Relaxed structures from a DFT study of the reaction Mo(N(CH3)2)4* → Mo(N(CH3)2)3* + N(CH3)2* on Mo(110) precovered with 9.1 NH per nm²

They can include metastable forms and reference structures, such as a clean host or a free molecule. Learned potentials proposed many of the starting structures, and made any amorphous part.

A slab (H16Mo100N16), relaxed in rev-vdW-DF2 with the first 50 atoms held:
132
Lattice="13.6343 0 0 -4.5448 12.8545 0 0 0 25" pbc="T T F"
Mo 0 0 6
Mo 2.727 0 6
Mo 5.454 0 6
Mo 8.181 0 6
Mo 10.907 0 6
Mo -0.909 2.571 6
Mo 1.818 2.571 6
Mo 4.545 2.571 6
Mo 7.272 2.571 6
Mo 9.998 2.571 6
Mo -1.818 5.142 6
Mo 0.909 5.142 6
Mo 3.636 5.142 6
Mo 6.363 5.142 6
Mo 9.089 5.142 6
Mo -2.727 7.713 6
Mo 0 7.713 6
Mo 2.727 7.713 6
Mo 5.454 7.713 6
Mo 8.181 7.713 6
Mo -3.636 10.284 6
Mo -0.909 10.284 6
Mo 1.818 10.284 6
Mo 4.545 10.284 6
Mo 7.272 10.284 6
Mo 0.909 1.286 8.226
Mo 3.636 1.286 8.226
Mo 6.363 1.286 8.226
Mo 9.089 1.286 8.226
Mo 11.816 1.286 8.226
Mo 0 3.856 8.226
Mo 2.727 3.856 8.226
Mo 5.454 3.856 8.226
Mo 8.181 3.856 8.226
Mo 10.907 3.856 8.226
Mo -0.909 6.427 8.226
Mo 1.818 6.427 8.226
Mo 4.545 6.427 8.226
Mo 7.272 6.427 8.226
Mo 9.999 6.427 8.226
Mo -1.818 8.998 8.226
Mo 0.909 8.998 8.226
Mo 3.636 8.998 8.226
Mo 6.363 8.998 8.226
Mo 9.089 8.998 8.226
Mo -2.727 11.569 8.226
Mo 0 11.569 8.226
Mo 2.727 11.569 8.226
Mo 5.454 11.569 8.226
Mo 8.181 11.569 8.226
Mo 5.435 0.038 10.449
Mo 1.795 2.659 10.435
Mo 0.895 5.235 10.432
Mo 11.779 5.168 10.444
Mo 5.466 7.712 10.436
Mo 8.193 7.657 10.427
Mo 2.723 7.769 10.434
Mo 7.293 10.211 10.438
Mo 1.799 10.335 10.443
Mo 4.561 10.265 10.435
Mo 3.605 12.825 10.437
Mo 13.615 -0.001 10.457
Mo 2.706 0.077 10.454
Mo 10.007 2.491 10.494
Mo 4.537 2.605 10.468
Mo 7.259 2.556 10.483
Mo 12.678 2.577 10.492
Mo 6.363 5.143 10.483
Mo 9.092 5.076 10.456
Mo 3.636 5.19 10.462
Mo 10.874 7.732 10.463
Mo -0.017 7.811 10.46
Mo 9.971 10.297 10.463
Mo -0.941 10.369 10.455
Mo 6.376 12.781 10.461
Mo 3.589 8.943 12.579
Mo 6.351 8.883 12.574
Mo 5.48 11.435 12.558
Mo 2.791 11.474 12.595
Mo 9.138 1.129 12.701
Mo 0.831 1.7 12.668
Mo 8.121 3.714 12.693
Mo -0.175 4.319 12.65
Mo 10.013 6.033 12.704
Mo 7.184 6.336 12.651
Mo 1.673 6.541 12.726
Mo 4.376 6.461 12.66
Mo -1.096 6.862 12.686
Mo 9.093 8.653 12.69
Mo 0.839 9.069 12.716
Mo -1.966 9.44 12.695
Mo 8.25 11.266 12.697
Mo -2.819 12 12.705
Mo 11.922 0.956 12.761
Mo 6.353 1.231 12.757
Mo 3.575 1.441 12.771
Mo 10.922 3.455 12.799
Mo 5.337 3.86 12.756
Mo 2.589 4 12.759
Mo -0.014 11.682 12.761
N -0.758 2.642 13.703
N 11.753 5.175 13.747
N 10.813 7.735 13.712
N 9.935 10.309 13.727
N 0.014 0.041 13.778
N 7.842 2.068 13.946
N 6.869 4.766 13.935
N 5.067 2.216 14.009
N 2.236 2.388 14.018
N 4.052 4.905 13.978
N 1.259 4.961 13.989
N 0.389 7.502 13.989
N -0.443 10.052 13.981
N 1.564 12.378 13.954
N -1.348 12.648 14.004
N 10.498 1.75 14.056
H -0.812 2.633 14.731
H 10.827 7.712 14.744
H 0.059 0.013 14.807
H -1.837 5.214 14.778
H 9.951 10.288 14.758
H 7.807 2.146 14.969
H 5.028 2.25 15.035
H 2.209 2.425 15.043
H 6.778 4.795 14.956
H 1.208 5.019 15.013
H 3.992 4.954 15.001
H 0.346 7.53 15.014
H -0.457 10.054 15.008
H 1.584 12.373 14.98
H -1.359 12.694 15.03
H 10.374 1.776 15.076
